Relaxed structures: Pnma Ir2Si(001) on Pm-3n W(100)

4 cells of Ir2Si(001) on 3 of W(100), with [100] along [010]; the film is strained by −4.3% and −5.0% in the plane and +7.8% along its normal. The learned potential PET-MAD placed the film on the substrate, for up to three pairs of terminations. DFT then relaxed up to 6 Å on each side of the interface, with the rest of the substrate held and the rest of the film rigid, and the same atoms of each slab alone.

The interface (64 Ir, 32 Si and 60 W atoms), relaxed in r2SCAN+rVV10:
156
Lattice="5.037 0 0 0 15.1111 0 0 0 43.2" pbc="T T F"
W 5.032 2.516 7.538
W 5.032 7.553 7.538
W 5.032 12.59 7.538
W 0.002 0 8.501
W 0.002 5.037 8.501
W 0.002 10.074 8.501
W 2.521 1.248 8.741
W 2.522 3.786 8.742
W 2.521 6.285 8.741
W 2.522 8.823 8.742
W 2.521 11.322 8.741
W 2.522 13.86 8.742
W 0 2.517 9.917
W 0 7.554 9.917
W 0 12.591 9.917
W 1.252 0 11.167
W 2.519 2.519 11.189
W 1.252 5.037 11.167
W 3.79 5.035 11.167
W 2.519 7.556 11.189
W 1.252 10.074 11.167
W 3.79 10.072 11.167
W 2.519 12.593 11.189
W 3.79 15.109 11.167
W 0.001 2.517 12.454
W 0.001 7.554 12.454
W 0.001 12.591 12.454
W 0 0 13.693
W 2.519 1.259 13.693
W 2.519 3.778 13.693
W 0 5.037 13.693
W 2.519 6.296 13.693
W 2.519 8.815 13.693
W 0 10.074 13.693
W 2.519 11.333 13.693
W 2.519 13.852 13.693
W 5.03 7.549 14.923
W 0.006 12.605 14.947
W 5.035 2.514 15.008
W 2.515 2.5 16.149
W 1.256 5.027 16.231
W 3.792 5.027 16.244
W 2.506 7.545 16.196
W 1.224 10.085 16.192
W 3.744 10.084 16.159
W 2.524 12.615 16.232
W 3.793 0.015 16.282
W 1.257 15.108 16.285
W 5.016 7.468 17.399
W 5.034 12.69 17.448
W 5.025 2.496 17.642
W 2.537 3.787 18.484
W 2.572 1.25 18.585
W 2.56 8.838 18.639
W 5.01 10.109 18.602
W 2.497 6.319 18.713
W 2.581 11.326 18.673
W 2.553 13.856 18.807
W 0.041 4.946 18.995
W 0.053 0.114 19.096
Ir 0.247 7.733 19.825
Ir 0.422 12.413 19.903
Ir 0.896 2.55 20.282
Si 3.656 2.762 20.7
Ir 2.415 4.816 20.889
Ir 1.115 10.009 20.872
Si 3.695 9.885 21.031
Ir 2.723 0.665 21.144
Si 4.094 13.881 21.084
Si 4.318 6.173 21.201
Ir 2.526 7.708 21.196
Ir 2.681 12.051 21.383
Ir 0.197 0.564 22.098
Ir 0.083 4.284 22.244
Ir 0.082 8.153 22.497
Ir 0.149 11.929 22.491
Si 1.39 2.433 22.916
Si 1.114 6.175 23.323
Si 1.139 13.884 23.306
Ir 3.618 2.321 23.378
Ir 3.494 13.886 23.422
Ir 3.446 6.223 23.476
Si 1.095 10.038 23.504
Ir 3.422 10.08 23.521
Ir 1.702 0.672 24.582
Ir 1.779 4.226 24.559
Si 4.138 4.276 24.668
Ir 1.75 8.102 24.719
Ir 1.765 11.985 24.725
Si 4.086 8.11 24.901
Si 4.091 11.956 24.885
Si 3.995 0.622 25.02
Ir 0.114 6.148 25.704
Ir 0.113 13.858 25.736
Ir 0.106 2.503 25.775
Ir 0.125 10.032 25.785
Ir 2.635 2.477 26.559
Ir 2.635 6.255 26.559
Ir 2.635 10.032 26.559
Ir 2.635 13.81 26.559
Si 1.56 0.584 27.408
Si 1.56 4.362 27.408
Si 1.56 8.14 27.408
Si 1.56 11.918 27.408
Ir 4.261 0.587 27.607
Ir 4.261 4.365 27.607
Ir 4.261 8.143 27.607
Ir 4.261 11.92 27.607
Ir 0.92 2.475 28.833
Ir 0.92 6.253 28.833
Ir 0.92 10.031 28.833
Ir 0.92 13.809 28.833
Si 3.623 2.478 29.035
Si 3.623 6.255 29.035
Si 3.623 10.033 29.035
Si 3.623 13.811 29.035
Ir 2.543 0.584 29.881
Ir 2.543 4.362 29.881
Ir 2.543 8.14 29.881
Ir 2.543 11.917 29.881
Ir 0.019 0.585 30.666
Ir 0.019 4.362 30.666
Ir 0.019 8.14 30.666
Ir 0.019 11.918 30.666
Si 1.107 2.474 31.496
Si 1.107 6.251 31.496
Si 1.107 10.029 31.496
Si 1.107 13.807 31.496
Ir 3.444 2.473 31.753
Ir 3.444 6.251 31.753
Ir 3.444 10.028 31.753
Ir 3.444 13.806 31.753
Ir 1.71 0.584 32.937
Ir 1.71 4.362 32.937
Ir 1.71 8.14 32.937
Ir 1.71 11.918 32.937
Si 4.064 0.585 33.162
Si 4.064 4.362 33.162
Si 4.064 8.14 33.162
Si 4.064 11.918 33.162
Ir 0.122 2.473 34.061
Ir 0.122 6.251 34.061
Ir 0.122 10.028 34.061
Ir 0.122 13.806 34.061
Ir 2.609 2.472 34.81
Ir 2.609 6.25 34.81
Ir 2.609 10.028 34.81
Ir 2.609 13.806 34.81
Si 1.425 0.585 35.522
Si 1.425 4.363 35.522
Si 1.425 8.14 35.522
Si 1.425 11.918 35.522
Ir 4.136 0.585 35.721
Ir 4.136 4.362 35.721
Ir 4.136 8.14 35.721
Ir 4.136 11.918 35.721

The strained slab of Pnma Ir2Si(001) alone (64 Ir and 32 Si atoms), relaxed in r2SCAN+rVV10:
96
Lattice="5.037 0 0 0 15.1111 0 0 0 28.8" pbc="T T F"
Ir 0.974 2.479 6.909
Ir 0.974 6.257 6.908
Ir 0.974 10.035 6.908
Ir 0.974 13.812 6.909
Si 3.684 2.479 7.03
Si 3.684 6.257 7.03
Si 3.684 10.035 7.03
Si 3.683 13.812 7.03
Ir 2.574 0.59 7.818
Ir 2.574 4.368 7.818
Ir 2.574 8.146 7.818
Ir 2.574 11.924 7.818
Ir 0.017 0.59 8.557
Ir 0.017 4.368 8.557
Ir 0.018 8.146 8.557
Ir 0.017 11.924 8.557
Si 1.099 2.479 9.456
Si 1.099 6.257 9.456
Si 1.099 10.035 9.456
Si 1.099 13.813 9.456
Ir 3.461 2.479 9.69
Ir 3.461 6.257 9.69
Ir 3.461 10.035 9.69
Ir 3.461 13.812 9.69
Ir 1.726 0.59 10.851
Ir 1.726 4.368 10.851
Ir 1.726 8.146 10.852
Ir 1.726 11.924 10.851
Si 4.064 0.59 11.1
Si 4.064 4.368 11.1
Si 4.064 8.146 11.1
Si 4.064 11.924 11.1
Ir 0.111 2.479 11.957
Ir 0.111 6.257 11.957
Ir 0.111 10.035 11.957
Ir 0.111 13.813 11.957
Ir 2.628 2.48 12.741
Ir 2.628 6.258 12.741
Ir 2.628 10.035 12.741
Ir 2.628 13.813 12.741
Si 1.553 0.587 13.59
Si 1.553 4.365 13.59
Si 1.553 8.143 13.59
Si 1.553 11.921 13.59
Ir 4.254 0.59 13.789
Ir 4.254 4.368 13.789
Ir 4.254 8.146 13.789
Ir 4.254 11.923 13.789
Ir 0.913 2.478 15.016
Ir 0.913 6.256 15.016
Ir 0.913 10.034 15.016
Ir 0.913 13.812 15.016
Si 3.616 2.481 15.218
Si 3.616 6.258 15.218
Si 3.616 10.036 15.218
Si 3.616 13.814 15.218
Ir 2.536 0.587 16.063
Ir 2.536 4.365 16.063
Ir 2.536 8.143 16.063
Ir 2.536 11.92 16.063
Ir 0.012 0.588 16.848
Ir 0.012 4.365 16.848
Ir 0.012 8.143 16.848
Ir 0.012 11.921 16.848
Si 1.1 2.477 17.678
Si 1.1 6.254 17.678
Si 1.1 10.032 17.678
Si 1.1 13.81 17.678
Ir 3.437 2.476 17.935
Ir 3.437 6.254 17.935
Ir 3.437 10.031 17.935
Ir 3.437 13.809 17.935
Ir 1.703 0.587 19.12
Ir 1.703 4.365 19.12
Ir 1.703 8.143 19.12
Ir 1.703 11.921 19.12
Si 4.057 0.588 19.345
Si 4.057 4.365 19.345
Si 4.057 8.143 19.345
Si 4.057 11.921 19.345
Ir 0.115 2.476 20.244
Ir 0.115 6.254 20.244
Ir 0.115 10.031 20.244
Ir 0.115 13.809 20.244
Ir 2.602 2.475 20.993
Ir 2.602 6.253 20.993
Ir 2.602 10.031 20.993
Ir 2.602 13.809 20.993
Si 1.418 0.588 21.705
Si 1.418 4.366 21.705
Si 1.418 8.143 21.705
Si 1.418 11.921 21.705
Ir 4.129 0.588 21.903
Ir 4.129 4.365 21.903
Ir 4.129 8.143 21.903
Ir 4.129 11.921 21.903

The interface (64 Ir, 32 Si and 60 W atoms), relaxed in r2SCAN+rVV10:
156
Lattice="5.037 0 0 0 15.1111 0 0 0 40.96" pbc="T T F"
W 2.52 2.518 6.77
W 2.52 7.556 6.77
W 2.52 12.592 6.77
W 3.787 0.003 6.891
W 1.271 5.031 6.894
W 3.787 5.04 6.891
W 1.271 10.068 6.894
W 3.787 10.077 6.891
W 1.271 15.105 6.894
W 0 2.517 7.754
W 0 7.554 7.754
W 0 12.591 7.754
W 0.002 0 9.228
W 2.518 1.267 9.222
W 2.521 3.767 9.221
W 0.002 5.037 9.228
W 2.518 6.304 9.222
W 2.521 8.804 9.221
W 0.002 10.074 9.228
W 2.518 11.341 9.222
W 2.521 13.841 9.221
W 0.001 2.519 10.395
W 0.001 7.556 10.395
W 0.001 12.592 10.395
W 1.259 0 11.697
W 3.778 0 11.697
W 2.519 2.519 11.697
W 1.259 5.037 11.697
W 3.778 5.037 11.697
W 2.519 7.556 11.697
W 1.259 10.074 11.697
W 3.778 10.074 11.697
W 2.519 12.593 11.697
W 5.022 2.51 12.915
W 0.003 12.589 12.94
W 0.011 7.556 13.002
W 2.495 1.262 14.202
W 2.495 3.762 14.204
W 5.017 5.043 14.184
W 2.517 6.288 14.243
W 2.542 8.826 14.226
W 5.032 10.079 14.2
W 2.539 11.36 14.219
W 2.521 13.85 14.223
W 5.021 15.099 14.162
W 4.99 2.493 15.416
W 0.024 12.607 15.489
W 0.073 7.588 15.612
W 1.359 10.223 16.538
W 3.661 4.927 16.631
W 1.201 15.086 16.613
W 3.752 15.1 16.628
W 1.124 4.941 16.652
W 2.647 7.664 16.72
W 2.468 2.421 16.787
W 3.878 10.147 16.799
W 2.695 12.67 16.862
W 5.01 2.333 17.918
W 0.361 12.693 18.071
Si 4.598 6.471 18.354
W 0.852 8.662 18.497
Ir 1.928 6.259 18.695
Ir 2.262 3.683 19.039
Ir 2.189 10.919 19.009
Ir 2.221 15.019 18.98
Si 4.865 15.058 19.15
Ir 3.396 8.414 19.428
Si 4.517 10.673 19.696
Si 4.997 3.875 19.829
Ir 3.814 13.067 20.026
Ir 3.789 1.737 20.229
Ir 3.759 5.734 20.407
Ir 1.294 13.084 20.758
Ir 1.28 1.781 20.913
Ir 1.185 9.353 21.012
Ir 1.241 5.571 21.162
Si 2.325 11.235 21.811
Si 2.3 14.944 21.799
Si 2.357 7.529 21.88
Si 2.261 3.639 22.018
Ir 4.693 14.927 22.026
Ir 4.659 11.354 22.064
Ir 4.609 3.638 22.189
Ir 4.654 7.403 22.261
Ir 2.927 1.676 23.242
Ir 2.882 13.125 23.248
Ir 2.937 9.405 23.315
Ir 2.892 5.561 23.39
Si 0.246 9.39 23.408
Si 0.219 1.717 23.474
Si 0.141 13.126 23.636
Si 0.208 5.561 23.68
Ir 1.306 3.595 24.397
Ir 1.309 7.524 24.426
Ir 1.281 11.238 24.38
Ir 1.286 14.991 24.379
Ir 3.812 3.678 25.197
Ir 3.812 7.456 25.197
Ir 3.812 11.234 25.197
Ir 3.812 15.011 25.197
Si 2.737 1.786 26.046
Si 2.737 5.563 26.046
Si 2.737 9.341 26.046
Si 2.737 13.119 26.046
Ir 0.401 1.788 26.244
Ir 0.401 5.566 26.244
Ir 0.401 9.344 26.244
Ir 0.401 13.122 26.244
Ir 2.097 3.677 27.471
Ir 2.097 7.454 27.471
Ir 2.097 11.232 27.471
Ir 2.097 15.01 27.471
Si 4.8 3.679 27.673
Si 4.8 7.457 27.673
Si 4.8 11.234 27.673
Si 4.8 15.012 27.673
Ir 3.72 1.785 28.519
Ir 3.72 5.563 28.519
Ir 3.72 9.341 28.519
Ir 3.72 13.119 28.519
Ir 1.195 1.786 29.304
Ir 1.195 5.564 29.304
Ir 1.195 9.341 29.304
Ir 1.195 13.119 29.304
Si 2.284 3.675 30.134
Si 2.284 7.453 30.134
Si 2.284 11.23 30.134
Si 2.284 15.008 30.134
Ir 4.62 3.674 30.39
Ir 4.62 7.452 30.39
Ir 4.62 11.23 30.39
Ir 4.62 15.008 30.39
Ir 2.887 1.786 31.575
Ir 2.887 5.563 31.575
Ir 2.887 9.341 31.575
Ir 2.887 13.119 31.575
Si 0.204 1.786 31.8
Si 0.204 5.564 31.8
Si 0.204 9.341 31.8
Si 0.204 13.119 31.8
Ir 1.298 3.674 32.699
Ir 1.298 7.452 32.699
Ir 1.298 11.23 32.699
Ir 1.298 15.007 32.699
Ir 3.786 3.673 33.448
Ir 3.786 7.451 33.448
Ir 3.786 11.229 33.448
Ir 3.786 15.007 33.448
Si 2.602 1.786 34.16
Si 2.602 5.564 34.16
Si 2.602 9.342 34.16
Si 2.602 13.119 34.16
Ir 0.276 1.786 34.359
Ir 0.276 5.564 34.359
Ir 0.276 9.341 34.359
Ir 0.276 13.119 34.359
